Relaxed structures: Fm-3m Cu(111) on P63/mmc Li3P(0001)

3 cells of Cu(111) on 1 of Li3P(0001), with [11-2] along [11-20]; the film is strained by −3.4% and −3.4% in the plane and +2.0% along its normal. The learned potential PET-MAD placed the film on the substrate, for up to three pairs of terminations. DFT then relaxed up to 6 Å on each side of the interface, with the rest of the substrate held and the rest of the film rigid, and the same atoms of each slab alone.

The interface (18 Cu, 18 Li and 6 P atoms), relaxed in r2SCAN+rVV10:
42
Lattice="4.221 0 0 -2.1105 3.6555 0 0 0 48" pbc="T T F"
Li 2.112 1.22 7.288
P -0.001 2.437 8.422
Li 4.221 0 8.535
Li 2.109 1.218 9.711
Li -0.002 2.437 10.947
Li 0 0 12.185
P 2.11 1.218 12.185
Li 0 2.437 13.436
Li 2.11 1.218 14.701
Li 0 0 15.952
P 0 2.437 15.952
Li 2.11 1.218 17.203
Li 0 2.437 18.468
Li 0 0 19.719
P 2.11 1.218 19.719
Li 0 2.437 20.97
Li 2.11 1.218 22.235
P 0 2.434 23.47
Li 2.108 3.655 23.496
Li 2.107 1.216 24.716
Li -0.004 2.433 25.937
P 2.103 1.212 27.234
Li 2.109 3.646 27.607
Li -0.008 2.431 28.27
Cu 2.102 1.209 29.625
Cu 2.101 3.641 30.358
Cu -0.012 2.422 30.536
Cu 1.413 0.045 32.45
Cu 3.505 1.217 32.466
Cu 1.435 2.445 32.46
Cu -1.384 2.478 34.545
Cu 2.836 0.038 34.553
Cu 0.724 1.262 34.55
Cu 0.031 0.055 36.653
Cu 2.141 1.273 36.653
Cu 0.031 2.492 36.653
Cu 1.435 0.048 38.725
Cu -0.675 1.266 38.725
Cu 1.435 2.485 38.725
Cu 2.843 0.048 40.804
Cu 0.732 1.266 40.804
Cu -1.378 2.485 40.804

The slab of P63/mmc Li3P(0001) alone (18 Li and 6 P atoms), relaxed in r2SCAN+rVV10:
24
Lattice="4.221 0 0 -2.1105 3.6555 0 0 0 34.56" pbc="T T F"
Li 2.112 1.22 6.744
P -0.001 2.437 7.878
Li 4.221 0 7.991
Li 2.109 1.218 9.167
Li -0.002 2.437 10.403
Li 0 0 11.641
P 2.11 1.218 11.641
Li 0 2.437 12.892
Li 2.11 1.218 14.157
Li 0 0 15.408
P 0 2.437 15.408
Li 2.11 1.218 16.659
Li 0 2.437 17.924
Li 0 0 19.175
P 2.11 1.218 19.175
Li 0 2.437 20.426
Li 2.11 1.218 21.691
Li 4.218 0.002 22.93
P 0.001 2.436 22.929
Li 2.109 1.219 24.187
Li -0.001 2.437 25.419
Li 2.11 3.654 26.631
P 2.106 1.219 26.727
Li -0.003 2.437 27.845

The strained slab of Fm-3m Cu(111) alone (18 Cu atoms), relaxed in r2SCAN+rVV10:
18
Lattice="4.221 0 0 -2.1105 3.6555 0 0 0 24" pbc="T T F"
Cu 2.096 1.192 6.734
Cu -0.015 2.411 6.734
Cu 2.096 3.629 6.734
Cu 3.512 1.21 8.833
Cu 1.402 2.428 8.833
Cu -0.709 3.647 8.833
Cu 2.818 0.003 10.93
Cu 0.707 1.222 10.931
Cu -1.403 2.44 10.931
Cu 0.015 0.02 13.036
Cu 2.125 1.238 13.036
Cu 0.015 2.457 13.036
Cu 1.419 0.013 15.109
Cu -0.691 1.232 15.109
Cu 1.419 2.45 15.109
Cu 2.827 0.013 17.188
Cu 0.716 1.231 17.188
Cu -1.394 2.45 17.188
